Relaxed structures: CdSe/Hg0.3125Zn0.6875Se0.375Te0.625 on ZnTe(001)

Each layer is strained to the substrate's lattice, and an alloy is one quasirandom cell.

Bulk Hg0.3125Zn0.6875Se0.375Te0.625, strained in its (001) plane (5 Hg, 6 Se, 10 Te and 11 Zn atoms), relaxed in r2SCAN+rVV10:
32
Lattice="8.6083 0 0 0 8.6083 0 0 0 12.0868" pbc="T T T"
Zn 4.241 0.094 0.788
Zn 4.23 4.204 0.789
Zn 0.089 0.021 0.893
Zn 0.083 4.317 0.895
Se 2.197 0.144 2.178
Se 2.197 4.16 2.204
Te 6.432 0.016 2.266
Te 6.413 4.283 2.297
Hg 2.236 6.467 3.629
Zn 2.194 2.134 3.666
Zn 6.322 6.469 3.72
Zn 6.457 2.134 3.819
Se 0.048 2.116 4.993
Se 4.293 2.031 5.101
Te 8.506 6.448 5.129
Se 4.406 6.569 5.21
Zn 4.342 0.023 6.579
Hg 4.361 4.255 6.611
Hg 8.557 4.144 6.708
Hg 8.549 0.104 6.781
Te 2.298 8.534 8.23
Te 2.183 4.395 8.336
Te 6.294 0.059 8.403
Te 6.428 4.272 8.51
Hg 2.227 2.126 9.922
Zn 2.165 6.5 9.874
Zn 6.447 6.5 9.93
Zn 6.325 2.141 10.039
Te 0.04 6.484 11.431
Te 4.27 6.457 11.447
Se 4.375 2.148 11.522
Te 8.527 2.156 11.487

A superlattice of the two layers (24 Cd, 6 Hg, 35 Se, 13 Te and 18 Zn atoms), relaxed in r2SCAN:
96
Lattice="8.6083 0 0 0 8.6083 0 0 0 36.6005" pbc="T T T"
Cd 4.311 0.061 0.598
Cd 4.311 4.256 0.606
Cd 0.028 0.144 0.694
Cd 0.029 4.168 0.7
Se 2.194 0.03 2.214
Se 6.445 0.046 2.199
Se 2.193 4.276 2.22
Se 6.446 4.262 2.205
Cd 2.159 6.458 3.741
Cd 6.461 6.459 3.713
Cd 2.182 2.151 3.808
Cd 6.441 2.151 3.814
Se 0.009 2.15 5.335
Se 0 6.456 5.295
Se 4.316 6.456 5.302
Se 4.309 2.151 5.379
Cd 0.006 4.315 6.878
Cd 4.303 4.328 6.897
Cd 0.006 8.596 6.878
Cd 4.303 8.583 6.897
Se 6.463 4.304 8.441
Se 6.463 8.601 8.439
Se 2.149 4.303 8.453
Se 2.149 8.6 8.452
Cd 2.152 2.146 10.015
Cd 6.454 2.148 9.996
Cd 2.152 6.452 10.016
Cd 6.453 6.454 9.998
Se 4.312 2.142 11.57
Se 8.598 2.144 11.567
Se 4.31 6.453 11.565
Se 8.598 6.453 11.556
Cd 4.321 4.3 13.123
Cd 8.582 4.305 13.113
Cd 4.321 8.597 13.135
Cd 8.583 8.594 13.122
Se 2.142 4.311 14.641
Se 6.457 4.324 14.708
Se 2.141 8.587 14.655
Se 6.459 8.574 14.72
Cd 6.47 2.15 16.231
Cd 2.121 2.15 16.17
Cd 2.143 6.442 16.218
Cd 6.459 6.443 16.333
Se 4.27 2.14 17.728
Se 0.021 2.16 17.793
Se 4.252 6.432 17.836
Se 0.048 6.442 17.863
Zn 0.089 0.024 19.106
Zn 4.214 0.027 19.056
Zn 4.213 4.233 19.079
Zn 0.086 4.271 19.149
Te 6.436 0.023 20.502
Se 2.173 0.127 20.45
Se 2.182 4.165 20.498
Te 6.416 4.273 20.557
Zn 2.182 2.125 21.938
Hg 2.212 6.471 21.931
Zn 6.335 6.477 21.978
Zn 6.45 2.126 22.09
Se 0.036 2.117 23.295
Se 4.29 2.038 23.391
Te 8.488 6.455 23.444
Se 4.411 6.575 23.485
Zn 4.343 0.025 24.871
Hg 4.36 4.27 24.921
Hg 8.557 4.146 25.023
Hg 8.553 0.11 25.106
Te 2.307 8.544 26.559
Te 6.286 0.064 26.728
Te 2.184 4.4 26.671
Te 6.423 4.277 26.844
Zn 2.177 6.509 28.221
Hg 2.237 2.134 28.276
Zn 6.442 6.508 28.273
Zn 6.315 2.143 28.381
Te 8.522 2.148 29.842
Te 0.039 6.503 29.78
Te 4.276 6.471 29.82
Se 4.382 2.151 29.902
Zn 4.259 0.102 31.283
Zn 4.25 4.213 31.267
Zn 0.079 4.326 31.317
Zn 0.084 0.023 31.369
Se 2.18 4.164 32.646
Se 2.192 0.15 32.669
Te 6.442 0.009 32.798
Te 6.444 4.306 32.776
Zn 2.157 2.158 34.15
Hg 2.224 6.452 34.094
Zn 6.46 2.16 34.317
Zn 6.346 6.455 34.283
Se 0.05 2.16 35.552
Se 4.266 2.162 35.555
Se 4.372 6.461 35.713
Te 8.545 6.457 35.705
